Relaxed structures from a DFT study of perovskite CaTiO3 with 1 Ga for Ti and 1 Nb for Ti in 8 formula units; lowest arrangement found, stress-free

They can include metastable forms, forms that only their symmetry keeps from distorting, and reference structures, such as a clean host or a free molecule. Many lattices were held, and may come from another functional. Learned potentials proposed many of the starting structures, and made any amorphous part.

A crystal, started in the perovskite structure (8 Ca, 1 Ga, 1 Nb, 24 O and 6 Ti atoms), relaxed in PBEsol with the lattice free:
40
Lattice="7.6145 0.0038 0.0033 0.0037 7.6411 -0.0804 0.0034 -0.0804 7.6474" pbc="T T T"
O 5.993 5.43 -0.052
O 2.258 2.257 -0.014
O 1.613 5.404 -0.029
Ca 7.611 7.404 0.066
Ca 7.607 3.757 0.214
O 7.6 1.693 1.461
O 2.204 0.002 1.586
O 5.395 -0.007 1.603
O 3.811 5.369 1.652
Ti 1.911 5.751 1.848
Ti 1.939 1.933 1.908
Ti 5.766 1.878 1.945
Ti 5.714 5.721 1.859
O 7.601 6.073 2.058
O 1.58 3.788 2.195
O 6.008 3.805 2.167
O 3.786 2.108 2.306
Ca 3.82 0.047 3.586
Ca 3.81 4.052 3.641
O 2.193 6.032 3.734
O 1.523 1.543 3.791
O 6.062 1.569 3.788
O 5.425 6.009 3.752
Ca 7.573 3.652 3.912
Ca 7.607 7.401 3.964
O 2.251 3.748 5.349
O 7.585 5.446 5.327
O 5.374 3.752 5.366
O 3.809 1.426 5.453
Nb 1.904 1.861 5.712
Ga 1.902 5.681 5.677
Ti 5.712 5.705 5.689
Ti 5.698 1.897 5.773
O 6.037 -0.036 6.049
O 7.596 2.297 5.967
O 3.833 5.921 6.03
O 1.543 -0.027 6.077
Ca 3.811 3.974 7.407
Ca 3.839 0.09 7.534
O 5.341 2.147 7.603

A crystal, started in the perovskite structure (8 Ca, 1 Ga, 1 Nb, 24 O and 6 Ti atoms), relaxed in r2SCAN+rVV10 with the lattice free:
40
Lattice="7.6248 0.0036 0.0023 0.0035 7.6464 -0.0704 0.0023 -0.0704 7.6523" pbc="T T T"
O 2.257 2.259 -0.011
O 1.628 5.416 -0.025
O 5.989 5.439 -0.045
Ca 7.623 7.415 0.068
Ca 7.616 3.767 0.203
O 7.612 1.702 1.471
O 2.198 0.008 1.59
O 5.412 -0.003 1.607
O 3.816 5.392 1.664
Ti 1.934 1.925 1.907
Ti 5.764 1.885 1.943
Ti 1.908 5.745 1.86
Ti 5.72 5.727 1.865
O 7.611 6.07 2.063
O 1.592 3.798 2.2
O 6.008 3.814 2.172
O 3.792 2.11 2.304
Ca 3.823 0.043 3.601
Ca 3.813 4.047 3.654
O 2.181 6.038 3.748
O 1.531 1.553 3.796
O 6.065 1.581 3.793
O 5.444 6.018 3.763
Ca 7.585 3.673 3.915
Ca 7.617 7.415 3.966
O 2.243 3.762 5.362
O 5.389 3.766 5.378
O 7.598 5.461 5.358
O 3.815 1.448 5.459
Nb 1.907 1.87 5.719
Ga 1.904 5.692 5.688
Ti 5.717 5.702 5.694
Ti 5.709 1.891 5.776
O 7.607 2.298 5.972
O 3.835 5.932 6.021
O 1.559 -0.021 6.078
O 6.04 -0.023 6.05
Ca 3.814 3.981 7.426
Ca 3.839 0.08 7.543
O 5.354 2.159 7.611

A crystal, started in the perovskite structure (8 Ca, 1 Ga, 1 Nb, 24 O and 6 Ti atoms), relaxed in LDA with the lattice free:
40
Lattice="7.5359 0.0039 0.0028 0.0039 7.5676 -0.0881 0.0028 -0.0881 7.5699" pbc="T T T"
O 5.937 5.372 -0.056
O 2.257 2.246 -0.01
O 1.588 5.347 -0.038
Ca 7.531 7.319 0.063
Ca 7.521 3.715 0.216
O 7.534 1.675 1.439
O 2.197 0.005 1.564
O 5.336 -0.005 1.583
O 3.774 5.308 1.625
Ti 1.881 5.669 1.827
Ti 5.65 5.667 1.829
Ti 1.887 1.885 1.873
Ti 5.663 1.876 1.896
O 7.525 6.028 2.034
O 1.56 3.757 2.179
O 5.959 3.772 2.155
O 3.759 2.091 2.297
Ca 3.775 0.049 3.532
Ca 3.768 4.015 3.593
O 1.501 1.517 3.749
O 2.175 5.983 3.693
O 5.362 5.963 3.711
O 6.014 1.551 3.761
Ca 7.494 3.593 3.872
Ca 7.526 7.319 3.921
O 2.241 3.712 5.284
O 5.311 3.716 5.305
O 7.51 5.383 5.258
O 3.778 1.394 5.395
Ga 1.883 5.622 5.613
Ti 5.65 5.625 5.615
Nb 1.884 1.838 5.655
Ti 5.647 1.847 5.682
O 7.52 2.287 5.914
O 1.52 -0.036 6.027
O 5.987 -0.036 6.002
O 3.791 5.865 5.971
Ca 3.775 3.931 7.312
Ca 3.802 0.09 7.449
O 5.286 2.13 7.538
